Relaxed point defects in In2S2Se (I41/amd)

Each is one defect in a periodic cell, named by the atoms that it adds and removes. Nearby atoms may have rearranged, and its site needn't be the most stable one. Unless it was free, the lattice is the bulk crystal's, which may come from another functional.

Cl in place of one S atom (ClIn32S31Se16, charge +1), relaxed in r2SCAN:
80
Lattice="-7.7373 -7.7373 0 7.7373 -7.7373 0 -3.8686 -3.8686 16.4689" pbc="T T T"
S -1.888 -13.569 0.041
S 1.899 -13.563 0.036
In -0.002 -7.757 0.023
S -1.863 -5.783 0.078
S 1.87 -5.791 0.076
In -3.866 -9.682 1.463
In 3.872 -9.682 1.458
Se 0.002 -11.631 2.642
Se -7.73 -7.752 2.629
In -1.838 -13.565 2.692
In 1.846 -13.559 2.688
Se 0.001 -7.741 2.666
In -1.863 -5.825 2.748
In 1.867 -5.825 2.746
S -3.846 -11.773 2.828
S -3.887 -4.034 2.828
Se 0.004 -3.864 2.759
S -3.872 -7.597 2.883
S 3.881 -7.598 2.881
S -2.095 -13.581 5.386
S -5.636 -5.844 5.386
S -2.067 -5.697 5.36
S 2.067 -5.692 5.357
In -3.843 -11.547 5.488
In 3.844 -11.548 5.489
Se -5.825 -9.717 5.588
Se -1.935 -9.651 5.625
Se 1.937 -9.65 5.623
In -3.783 -7.744 5.559
In 3.785 -7.741 5.555
In -0.003 -4.051 5.625
Se -1.917 -1.975 5.592
In 0.002 -13.584 6.784
S -3.89 -11.605 8.175
S -7.735 -11.533 8.188
S -3.875 -7.825 8.183
S 3.873 -7.828 8.18
S -3.848 -3.864 8.175
S 0 -11.581 8.275
In -1.982 -9.774 8.266
In 1.977 -9.77 8.267
In -9.632 -9.724 8.28
In -5.841 -9.724 8.276
S -7.736 -7.804 8.297
Cl 0.004 -7.814 8.281
In -3.876 -13.575 9.7
In -3.857 -5.832 9.699
Se -9.686 -9.699 10.919
Se -5.785 -9.698 10.916
Se -1.946 -9.694 10.885
Se 1.95 -9.695 10.889
In -7.734 -11.518 10.98
In 0 -11.541 10.964
In -7.737 -7.857 10.969
In 0.004 -7.881 10.975
S -5.993 -13.573 11.066
S -1.771 -13.561 11.088
S 1.767 -13.56 11.079
S -1.731 -5.831 11.052
S 0.008 -15.308 13.626
S -7.732 -11.782 13.638
S -0.004 -11.775 13.631
S 0 -7.581 13.625
In -2.027 -5.818 13.74
Se -3.866 -15.484 13.822
In -5.7 -13.544 13.755
In -2.031 -13.541 13.764
Se -3.867 -11.603 13.839
Se -3.866 -7.756 13.765
In -5.704 -5.814 13.752
Se -3.863 -3.885 13.81
In -7.714 -9.666 15.01
In -0.012 -9.67 15.017
S -5.761 -13.539 16.424
S -1.975 -13.54 16.424
In -3.859 -7.765 16.399
S -5.724 -5.852 16.436
S -1.997 -5.854 16.43
In -3.871 -15.484 16.464
In -3.855 -3.893 16.453

Cl in place of one S atom (ClIn32S31Se16, charge -1), relaxed in r2SCAN:
80
Lattice="-7.7373 -7.7373 0 7.7373 -7.7373 0 -3.8686 -3.8686 16.4689" pbc="T T T"
S -1.874 -13.567 0.039
S 1.89 -13.559 0.031
In -0.012 -7.754 0.002
S -1.892 -5.822 0.056
S 1.896 -5.826 0.055
In -3.853 -9.678 1.43
In 3.867 -9.683 1.425
Se 0.005 -11.615 2.632
Se -7.726 -7.758 2.632
Se -0.003 -7.758 2.639
Se 0.013 -3.887 2.643
In -1.831 -13.553 2.717
In 1.847 -13.549 2.714
In 1.88 -5.844 2.746
S -3.842 -11.765 2.815
S -3.87 -7.606 2.818
S 3.887 -7.609 2.817
In -1.87 -5.832 2.752
S -3.883 -4.025 2.821
S 2.12 -5.788 5.346
S -2.066 -13.564 5.375
S -5.665 -5.824 5.379
S -2.121 -5.792 5.355
In -3.846 -11.589 5.517
In 3.848 -11.59 5.528
In -3.748 -7.817 5.528
In 3.753 -7.811 5.526
Se -1.879 -9.767 5.648
Se 1.881 -9.766 5.641
Se -5.759 -9.66 5.591
Se 5.756 -9.655 5.601
In -0.005 -4.059 5.629
In 0.002 -13.483 6.745
S -3.919 -11.614 8.218
S -3.859 -7.829 8.213
S 3.851 -7.831 8.212
S -3.838 -3.873 8.223
S -0.007 -15.476 8.279
S -7.747 -11.489 8.319
In -2.003 -9.794 8.277
In 1.979 -9.782 8.27
In -9.638 -9.683 8.288
In -5.856 -9.677 8.278
Cl -0.005 -7.8 8.283
S -0.004 -11.578 8.357
In -3.884 -13.608 9.725
In -3.849 -5.87 9.726
Se -1.971 -17.341 10.941
In -7.74 -11.434 10.95
Se -1.943 -9.657 10.905
Se 1.946 -9.65 10.9
Se -5.769 -9.609 10.929
In -7.734 -7.803 10.933
In 0.007 -11.497 11.009
In -0.002 -7.836 10.96
S -5.997 -13.543 11.076
S -1.772 -13.525 11.102
S 1.777 -13.527 11.102
S -1.737 -5.807 11.078
S 0.009 -15.313 13.633
S -7.734 -11.779 13.611
S 0.006 -11.784 13.642
S 0.007 -7.592 13.63
In -5.698 -13.554 13.725
In -2.021 -5.819 13.739
Se -3.865 -15.497 13.799
In -2.031 -13.557 13.756
Se -3.865 -11.61 13.819
Se -3.847 -7.772 13.78
In -5.694 -5.841 13.758
Se -3.867 -3.886 13.814
In -7.73 -9.687 15.004
In 0.004 -9.686 15.024
S -5.748 -13.564 16.391
S -1.99 -13.558 16.404
In -3.852 -7.782 16.424
S -5.74 -5.841 16.414
S -1.972 -5.829 16.402
In -3.867 -15.499 16.452
In -3.852 -3.9 16.461

Cl in place of one S atom (ClIn32S31Se16, atomic moments summing to 0.7 μB), relaxed in r2SCAN:
80
Lattice="-7.7373 -7.7373 0 7.7373 -7.7373 0 -3.8686 -3.8686 16.4689" pbc="T T T"
S -1.883 -13.568 0.036
S 1.897 -13.56 0.03
In 0 -7.757 0.015
S -1.879 -5.806 0.069
S 1.885 -5.808 0.068
In -3.86 -9.671 1.444
In 3.872 -9.672 1.443
Se 0.003 -11.616 2.64
Se -7.728 -7.764 2.635
In -1.829 -13.56 2.7
In 1.841 -13.555 2.697
Se 0.002 -7.741 2.654
In -1.871 -5.827 2.749
In 1.875 -5.826 2.748
Se 0.005 -3.875 2.692
S -3.84 -11.763 2.817
S -3.891 -4.024 2.822
S -3.876 -7.596 2.852
S 3.887 -7.596 2.851
S -2.08 -13.562 5.379
S -5.655 -5.824 5.379
S -2.095 -5.734 5.358
S 2.095 -5.731 5.354
In -3.848 -11.554 5.491
In 3.845 -11.556 5.497
Se -5.798 -9.678 5.591
Se -1.911 -9.698 5.636
Se 1.91 -9.697 5.633
Se 5.794 -9.678 5.599
In -3.777 -7.767 5.552
In 3.777 -7.765 5.55
In -0.005 -4.056 5.635
In 0 -13.55 6.765
S -3.899 -11.608 8.193
S -3.867 -7.827 8.202
S 3.86 -7.83 8.201
S -3.844 -3.867 8.195
S -0.002 -11.586 8.307
S -7.741 -11.517 8.251
In -1.987 -9.78 8.271
In 1.976 -9.777 8.269
In -9.636 -9.708 8.286
In -5.845 -9.71 8.278
S -7.739 -7.779 8.293
Cl 0.001 -7.808 8.281
In -3.881 -13.587 9.711
In -3.852 -5.848 9.71
Se -1.955 -17.406 10.93
Se -5.779 -9.669 10.922
Se -1.949 -9.686 10.895
Se 1.953 -9.685 10.896
In -7.735 -11.498 10.958
In 0.001 -11.53 10.971
In 0.004 -7.876 10.974
In -7.736 -7.843 10.961
S -5.994 -13.571 11.072
S 1.772 -13.552 11.088
S -1.772 -13.549 11.094
S -1.734 -5.832 11.064
S 0.007 -15.315 13.628
S -7.731 -11.784 13.622
S 0 -11.781 13.63
S 0.005 -7.591 13.627
In -5.701 -13.547 13.747
In -2.021 -5.819 13.74
Se -3.867 -15.487 13.814
In -2.03 -13.547 13.76
Se -3.864 -11.607 13.829
Se -3.858 -7.756 13.78
In -5.703 -5.822 13.752
Se -3.864 -3.888 13.813
In -7.719 -9.68 15.006
In -0.007 -9.683 15.019
S -5.75 -13.551 16.411
S -1.983 -13.55 16.416
In -3.86 -7.771 16.422
S -5.733 -5.838 16.422
S -1.985 -5.837 16.414
In -3.868 -15.495 16.462
In -3.854 -3.894 16.46
